Relaxed structures from a DFT study of the aqueous equilibrium NH2OH ⇌ NH2O⁻ + H⁺; ligand, in any protonation state: hydroxylamine

They can include metastable forms and fragments. Learned potentials proposed many of the starting structures.

A dissolved species (3 H, 1 N and 1 O atoms, singlet), relaxed in B3LYP-D4 in a continuum of water:
5
pbc="F F F"
N 0.212 -0.456 -0.124
O -0.286 0.836 0.257
H 0.019 -0.529 -1.128
H -0.418 -1.126 0.327
H 0.473 1.276 0.668

A dissolved species (3 H, 1 N and 1 O atoms, singlet), relaxed in B3LYP-D4 in a continuum of water:
5
pbc="F F F"
N 0.296 0.576 0.039
O 0.526 -0.823 0.213
H -0.483 0.834 0.653
H -0.037 0.711 -0.922
H -0.302 -1.298 0.017

A dissolved species with 12 outer waters (27 H, 1 N and 13 O atoms, singlet), relaxed in B3LYP-D4 in a continuum of water:
41
pbc="F F F"
N 0.122 -0.757 0.945
O -0.247 0.326 1.805
H -0.022 -0.424 -0.015
H -0.608 -1.462 1.106
H 0.602 0.778 2.051
O 3.184 -0.34 -1.324
H 3.056 -0.905 -0.53
H 2.342 -0.419 -1.836
O -1.2 -2.008 -2.053
H -1.905 -1.481 -1.597
H -1.628 -2.374 -2.841
O -5.566 -0.209 -1.728
H -5.578 0.335 -2.532
H -6.169 0.247 -1.12
O -1.836 1.802 0.096
H -1.305 1.391 0.817
H -1.16 2.033 -0.583
O -3.028 -0.538 -0.66
H -2.648 0.35 -0.435
H -3.923 -0.379 -1.037
O 2.54 2.163 -0.33
H 2.38 2.031 0.631
H 2.846 1.281 -0.657
O -2.531 -2.315 1.377
H -2.892 -1.961 2.203
H -2.802 -1.665 0.684
O 0.221 2.264 -1.706
H 0.217 3.042 -2.283
H 1.068 2.316 -1.181
O 2.667 -1.709 1.063
H 2.64 -2.677 1.085
H 1.704 -1.4 1.077
O 3.906 -0.245 2.978
H 3.793 -0.654 3.849
H 3.507 -0.886 2.335
O 0.827 -0.262 -2.765
H 0.528 0.627 -2.469
H 0.101 -0.88 -2.512
O 2.049 1.624 2.371
H 2.756 1.005 2.695
H 1.991 2.338 3.025

A dissolved species with 12 outer waters (27 H, 1 N and 13 O atoms, singlet), relaxed in B3LYP-D4 in a continuum of water:
41
pbc="F F F"
N 0.402 1.675 -2.066
O 0.05 2.955 -1.528
H 0.618 1.835 -3.055
H -0.457 1.116 -2.05
H 0.776 3.161 -0.88
O -1.758 2.59 0.62
H -1.105 2.706 1.345
H -1.232 2.764 -0.192
O 0.979 0.03 1.822
H 1.547 0.182 1.02
H 1.389 -0.703 2.333
O -3.464 -2.015 0.959
H -2.771 -1.307 0.944
H -4.228 -1.613 1.4
O -3.698 -2.526 -1.733
H -4.489 -2.091 -2.086
H -3.725 -2.357 -0.758
O 0.369 2.589 2.455
H 0.463 2.851 3.383
H 0.611 1.629 2.406
O -1.491 -0.156 0.684
H -1.698 0.81 0.649
H -0.613 -0.198 1.137
O 2.382 0.582 -0.437
H 1.684 0.899 -1.078
H 2.706 -0.276 -0.802
O -1.375 -0.978 -1.937
H -2.195 -1.519 -1.995
H -1.354 -0.688 -0.992
O 0.761 -2.433 -2.746
H -0.024 -1.919 -2.415
H 0.495 -3.363 -2.691
O 2.003 3.332 0.332
H 1.478 3.18 1.152
H 2.453 2.479 0.184
O 3.108 -1.879 -1.471
H 3.223 -2.518 -0.751
H 2.252 -2.131 -1.903
O 2.098 -2.076 3.236
H 1.449 -2.785 3.372
H 2.381 -1.834 4.132

A dissolved species with 12 outer waters (27 H, 1 N and 13 O atoms, singlet), relaxed in B3LYP-D4 in a continuum of water:
41
pbc="F F F"
N 2.83 0.893 2.02
O 1.697 0.856 2.891
H 2.699 0.114 1.366
H 3.635 0.64 2.601
H 1.302 1.771 2.868
O -2.275 -2.536 -1.012
H -2.886 -3.24 -1.333
H -1.397 -2.719 -1.434
O 0.175 -2.894 -2.168
H 0.778 -2.258 -1.698
H 0.559 -3.77 -2.011
O -1.009 1.442 -0.558
H -1.735 0.965 -1.023
H -0.699 0.8 0.123
O 0.882 4.304 0.404
H 1.012 5.264 0.408
H 1.792 3.917 0.316
O 1.704 -1.088 -0.835
H 1.638 -0.252 -1.353
H 1.112 -0.923 -0.062
O -3.025 -0.024 -1.792
H -2.777 -0.954 -1.551
H -2.972 0.005 -2.759
O 3.292 3.057 0.348
H 3.985 3.601 0.752
H 3.134 2.312 0.999
O -0.032 -0.457 1.199
H -0.668 -1.14 1.52
H 0.449 -0.085 1.97
O -1.934 -2.372 1.686
H -1.587 -3.216 2.011
H -2.088 -2.512 0.716
O 0.466 3.232 2.877
H 0.84 3.846 3.526
H 0.575 3.685 2.001
O 1.234 1.359 -2.111
H 0.97 1.261 -3.038
H 0.381 1.452 -1.609
O -4.079 -4.46 -1.856
H -4.145 -4.518 -2.822
H -3.831 -5.356 -1.577

A dissolved species (2 H, 1 N and 1 O atoms, charge -1, singlet), relaxed in B3LYP-D4 in a continuum of water:
4
pbc="F F F"
N 0.202 0.125 0.258
O 0.5 -0.996 -0.606
H -0.709 -0.062 0.696
H 0.007 0.933 -0.349

A dissolved species with 12 outer waters (26 H, 1 N and 13 O atoms, charge -1, singlet), relaxed in B3LYP-D4 in a continuum of water:
40
pbc="F F F"
N -0.349 1.481 0.815
O -0.483 0.363 -0.068
H -1.297 1.765 1.087
H 0.014 2.264 0.26
O 3.675 1.553 -0.251
H 3.692 1.778 0.714
H 4.588 1.319 -0.474
O -3.027 -0.081 -0.687
H -2.065 0.123 -0.479
H -3.144 0.212 -1.617
O -2.91 0.819 -3.358
H -1.936 0.929 -3.19
H -2.976 0.083 -3.985
O 1.269 0.721 2.879
H 1.482 -0.208 2.646
H 0.655 1.03 2.135
O 1.734 -1.946 1.911
H 0.755 -2.042 1.856
H 1.957 -1.55 1.036
O 1.739 -0.665 -3.252
H 1.861 -0.735 -2.269
H 1.417 -1.536 -3.528
O -3.328 -0.094 2.184
H -2.524 -0.655 2.167
H -3.486 0.066 1.234
O 3.495 2.154 2.406
H 2.69 1.609 2.637
H 4.211 1.794 2.95
O -1.007 -1.67 1.559
H -1.568 -2.252 1.005
H -0.781 -0.909 0.94
O 1.942 -0.594 -0.528
H 1.029 -0.209 -0.343
H 2.569 0.16 -0.416
O -0.328 1.174 -2.614
H -0.391 0.892 -1.654
H 0.344 0.564 -2.987
O -2.849 -2.788 -0.317
H -3.665 -3.091 0.108
H -3.003 -1.827 -0.509

A dissolved species with 12 outer waters (26 H, 1 N and 13 O atoms, charge -1, singlet), relaxed in B3LYP-D4 in a continuum of water:
40
pbc="F F F"
N -0.179 0.994 -0.79
O 0.04 -0.389 -0.508
H -1.106 1.233 -0.418
H -0.27 1.087 -1.808
O -2.364 -2.012 2.08
H -2.363 -2.948 2.329
H -2.329 -2.01 1.088
O -2.135 -1.753 -0.631
H -1.266 -1.212 -0.618
H -1.933 -2.538 -1.189
O 1.824 2.343 0.405
H 1.051 1.872 -0.065
H 1.815 1.97 1.319
O 1.495 1.374 3.017
H 0.968 0.575 2.764
H 0.836 2.069 3.242
O 0.791 -2.729 -3.497
H 1.342 -2.24 -2.832
H 1.397 -3.356 -3.919
O -1.395 -3.874 -2.297
H -1.089 -4.639 -1.787
H -0.579 -3.508 -2.723
O 0.607 4.679 1.081
H 1.271 5.375 1.202
H 1.116 3.882 0.775
O 0.262 -0.861 2.059
H -0.619 -1.242 2.255
H 0.209 -0.645 1.073
O 3.734 1.003 -1.145
H 3.118 1.511 -0.568
H 3.234 0.183 -1.352
O -0.213 3.562 3.465
H 0.023 4.029 2.625
H -1.158 3.362 3.382
O -3.973 -0.057 -1.718
H -4.809 -0.233 -1.261
H -3.33 -0.701 -1.324
O 2.15 -1.306 -1.603
H 1.311 -0.915 -1.143
H 2.517 -1.937 -0.965

A dissolved species with 12 outer waters (26 H, 1 N and 13 O atoms, charge -1, singlet), relaxed in B3LYP-D4 in a continuum of water:
40
pbc="F F F"
N 0.552 1.092 -0.916
O 0.017 -0.222 -1.125
H -0.232 1.701 -0.663
H 0.865 1.438 -1.831
O -2.394 2.668 -2.633
H -2.044 2.917 -1.751
H -1.987 1.8 -2.852
O -1.255 0.195 -3.386
H -0.784 -0.063 -2.533
H -1.961 -0.459 -3.49
O 2.604 -2.951 1.423
H 2.667 -3.774 0.915
H 3.135 -2.288 0.906
O 2.481 1.197 0.991
H 1.963 1.013 1.799
H 1.773 1.182 0.264
O -1.994 1.688 1.743
H -1.18 1.342 2.172
H -2.242 0.988 1.087
O 0.213 -1.572 1.14
H 1.04 -2.106 1.183
H 0.208 -1.081 0.259
O -2.537 -0.202 -0.178
H -2.601 -1.041 0.325
H -1.619 -0.224 -0.562
O -1.473 3.603 -0.116
H -1.665 2.965 0.622
H -1.987 4.397 0.093
O 3.806 -0.996 -0.029
H 3.257 -1.157 -0.835
H 3.385 -0.205 0.391
O 2.091 -1.462 -2.157
H 1.261 -1.034 -1.77
H 1.886 -2.408 -2.207
O -2.281 -2.604 1.319
H -2.584 -2.502 2.233
H -1.33 -2.32 1.329
O 0.342 0.534 2.816
H 0.315 0.255 3.743
H 0.292 -0.304 2.28
